Relaxed surfaces of Ni2Sn (P63/mmc)

Miller indices refer to the conventional cell with roughly a = 4.3 Å, c = 5.3 Å. A slab's termination, or an adsorbate's site, needn't be the most stable one. Unless it was free, the lattice is the bulk crystal's, which may come from another functional.

A (0001) slab (24 Ni and 12 Sn atoms), relaxed in r2SCAN with the first 14 atoms held:
36
Lattice="4.2448 0 0 0 7.3521 0 0 0 29.9597" pbc="T T F"
Ni 0 0 12.367
Ni 2.122 3.676 12.367
Ni 2.122 1.225 13.673
Sn 0 2.451 13.673
Ni 0 4.901 13.673
Sn 2.122 6.127 13.673
Ni 0 0 14.98
Ni 2.122 3.676 14.98
Sn 2.122 1.225 16.287
Ni 0 2.451 16.287
Sn 0 4.901 16.287
Ni 2.122 6.127 16.287
Ni 0 0 17.593
Ni 2.122 3.676 17.593
Sn 2.122 5.532 7.419
Ni 0 6.973 7.596
Sn 0 2.145 8.346
Ni 2.122 0.615 8.565
Ni 0 4.68 8.644
Ni 2.122 3.352 9.674
Ni 0 7.281 9.903
Ni 2.122 5.854 9.952
Ni 0 2.439 11.014
Sn 2.122 1.003 11.081
Sn 0 4.954 11.13
Sn 2.122 6.074 18.83
Ni 2.122 1.237 18.945
Sn 0 2.673 18.879
Ni 0 5.174 20.008
Ni 2.122 3.747 20.056
Ni 0 0.324 20.286
Ni 2.122 6.348 21.316
Ni 0 3.061 21.394
Sn 2.122 1.531 21.614
Ni 2.122 4.055 22.364
Sn 0 5.496 22.541

A (0001) slab (12 Ni and 6 Sn atoms), relaxed in r2SCAN with the first 6 atoms held:
18
Lattice="4.2448 0 0 -2.1224 3.6761 0 0 0 28.6531" pbc="T T F"
Sn 2.122 1.225 12.367
Ni 0 2.451 12.367
Ni 0 0 13.673
Ni 2.122 1.225 14.98
Sn 0 2.451 14.98
Ni 0 0 16.287
Sn 2.122 1.225 7.026
Ni 0 2.451 7.351
Ni 0 0 8.339
Ni 2.122 1.225 9.666
Sn 0 2.451 9.822
Ni 0 0 11.036
Sn 2.122 1.225 17.619
Ni 0 0 18.688
Ni 0 2.451 19.062
Ni 2.122 1.225 20.168
Ni 0 0 20.998
Sn 0 2.451 21.589

A (11-20) slab (40 Ni and 20 Sn atoms), relaxed in r2SCAN:
60
Lattice="9.0206 0 0 2.964 8.5197 0 0 0 22.7695" pbc="T T F"
Sn 6.964 0.094 5.995
Sn 2.739 0.245 7.026
Sn 3.314 3.924 7.045
Sn 8.666 4.597 7.031
Ni 5.017 1.386 7.135
Ni 10.518 6.354 7.163
Ni 7.583 2.211 7.322
Ni 1.25 2.464 7.341
Ni 8.09 7.306 7.266
Ni 3.094 8.511 7.329
Ni 5.925 4.06 7.378
Ni 4.266 6.348 7.402
Ni 6.879 0.044 8.599
Sn 6.356 6.081 8.883
Ni 2.994 2.128 9.246
Ni 1.492 4.236 9.231
Ni 4.462 0.006 9.318
Sn 9.038 1.566 9.307
Sn 5.744 2.417 9.266
Ni 4.292 4.647 9.278
Ni 9.004 6.293 9.338
Sn 2.655 6.716 9.33
Ni 4.75 8.131 9.315
Ni 7.809 3.908 9.352
Ni 7.18 6.697 11.172
Sn 9.272 8.168 11.198
Ni 1.173 2.475 11.268
Sn 3.207 3.872 11.322
Ni 5.977 4.289 11.287
Sn 2.789 0.386 11.4
Ni 7.508 2.129 11.361
Ni 4.48 6.389 11.361
Ni 2.982 8.488 11.436
Ni 4.823 1.783 11.454
Sn 8.708 4.609 11.525
Ni 10.8 6.08 11.55
Ni 7.207 0.349 13.37
Sn 5.978 2.692 13.415
Ni 1.534 4.251 13.405
Ni 4.209 4.646 13.407
Sn 6.305 6.061 13.393
Ni 8.976 6.484 13.384
Ni 4.668 8.13 13.444
Ni 4.503 0.021 13.491
Sn 9.272 1.84 13.457
Ni 3.001 2.13 13.476
Sn 2.603 6.696 13.839
Ni 8.137 4.214 14.124
Ni 0.071 0.198 15.344
Ni 4.693 6.429 15.32
Ni 4.745 1.794 15.381
Ni 7.433 2.047 15.4
Ni 5.865 4.266 15.393
Ni 9.89 5.471 15.456
Ni 9.999 2.872 15.587
Ni 7.462 6.423 15.56
Sn 2.682 0.334 15.677
Sn 3.256 4.012 15.696
Sn 9.315 8.18 15.691
Sn 8.052 4.164 16.727

A (10-12) slab (20 Ni and 10 Sn atoms), relaxed in r2SCAN:
30
Lattice="4.2448 0 0 0 9.0206 0 0 0 23.5097" pbc="T T F"
Sn 2.122 4.036 6.692
Sn 2.122 1.053 7.248
Ni 0 5.151 7.464
Ni 0 2.67 7.671
Ni 2.122 7.549 7.899
Ni 0 0.14 8.263
Ni 2.122 5.353 8.863
Ni 2.122 2.9 9.199
Sn 0 6.906 9.26
Ni 2.122 0.085 9.749
Ni 0 4.336 9.781
Sn 0 1.832 10.151
Ni 0 8.601 11.181
Sn 2.122 4.457 11.354
Ni 2.122 1.546 11.755
Ni 0 6.057 11.755
Sn 2.122 7.656 12.156
Ni 0 3.512 12.329
Sn 0 1.26 13.358
Ni 0 7.778 13.729
Ni 2.122 3.007 13.761
Sn 0 5.207 14.249
Ni 2.122 0.193 14.311
Ni 2.122 6.76 14.646
Ni 0 2.953 15.246
Ni 2.122 4.564 15.611
Ni 0 0.423 15.839
Ni 0 6.962 16.046
Sn 2.122 2.04 16.262
Sn 2.122 8.077 16.818

A (10-10) slab (32 Ni and 16 Sn atoms), relaxed in r2SCAN with the first 20 atoms held:
48
Lattice="5.2266 0 0 0 8.4895 0 0 0 28.9843" pbc="T T F"
Sn 1.307 2.122 12.041
Ni 3.92 2.122 12.041
Sn 1.307 6.367 12.041
Ni 3.92 6.367 12.041
Ni 0 0 13.267
Ni 2.613 0 13.267
Ni 0 4.245 13.267
Ni 2.613 4.245 13.267
Ni 1.307 2.122 14.492
Sn 3.92 2.122 14.492
Ni 1.307 6.367 14.492
Sn 3.92 6.367 14.492
Sn 1.307 0 15.718
Ni 3.92 0 15.718
Sn 1.307 4.245 15.718
Ni 3.92 4.245 15.718
Ni 0 2.122 16.943
Ni 2.613 2.122 16.943
Ni 0 6.367 16.943
Ni 2.613 6.367 16.943
Sn 3.92 6.367 7.507
Ni 1.307 6.367 7.66
Sn 1.307 0.352 8.188
Sn 1.307 3.892 8.188
Ni 3.92 0.36 8.267
Ni 3.92 3.885 8.267
Ni 2.629 2.122 9.662
Ni 5.211 2.122 9.662
Ni 0.026 6.367 9.769
Ni 2.587 6.367 9.769
Ni 1.307 0.01 10.736
Ni 1.307 4.235 10.736
Sn 3.92 4.251 10.738
Sn 3.92 8.484 10.738
Sn 3.92 4.46 18.222
Sn 3.92 8.274 18.222
Ni 1.307 4.763 18.365
Ni 1.307 7.971 18.365
Sn 1.307 2.122 19.093
Ni 3.92 2.122 19.168
Ni 3.92 6.367 20.013
Ni 0.002 0.174 20.447
Ni 2.612 0.174 20.447
Ni 0.002 4.071 20.447
Ni 2.612 4.071 20.447
Sn 1.307 6.367 20.5
Ni 1.307 2.122 21.515
Sn 3.92 2.122 21.758

A (21-30) slab (32 Ni and 16 Sn atoms), relaxed in r2SCAN with the first 20 atoms held:
48
Lattice="5.2266 0 0 0 11.2306 0 0 0 24.9323" pbc="T T F"
Ni 1.307 5.615 10.382
Sn 3.92 5.615 10.382
Sn 1.307 3.209 10.845
Ni 3.92 3.209 10.845
Ni 0 0.802 11.308
Ni 2.613 0.802 11.308
Ni 1.307 9.626 11.771
Sn 3.92 9.626 11.771
Sn 1.307 7.22 12.235
Ni 3.92 7.22 12.235
Ni 0 4.813 12.698
Ni 2.613 4.813 12.698
Ni 1.307 2.407 13.161
Sn 3.92 2.407 13.161
Sn 1.307 0 13.624
Ni 3.92 0 13.624
Ni 0 8.824 14.087
Ni 2.613 8.824 14.087
Ni 1.307 6.417 14.55
Sn 3.92 6.417 14.55
Ni 0.052 11.164 7.509
Ni 2.562 11.164 7.509
Sn 3.92 8.989 7.667
Ni 1.307 8.806 7.824
Sn 1.307 6.266 7.888
Ni 3.92 6.514 8.1
Sn 3.92 1.996 8.27
Ni 1.307 1.894 8.604
Ni 0.022 4.141 8.727
Ni 2.591 4.141 8.727
Sn 1.307 10.61 9.567
Ni 3.92 10.891 9.554
Ni 0.009 8.012 9.964
Ni 2.604 8.012 9.964
Sn 1.307 3.956 15.137
Ni 0.001 1.581 15.258
Ni 2.612 1.581 15.258
Ni 3.92 3.803 15.495
Ni 1.307 10.485 16.045
Sn 3.92 10.636 16.115
Ni 3.92 8.142 16.33
Ni 0.032 5.795 16.638
Ni 2.581 5.795 16.638
Sn 1.307 8.038 16.585
Ni 3.92 1.925 17.276
Sn 1.307 1.363 17.538
Ni 1.307 3.88 17.686
Sn 3.92 4.275 18.147
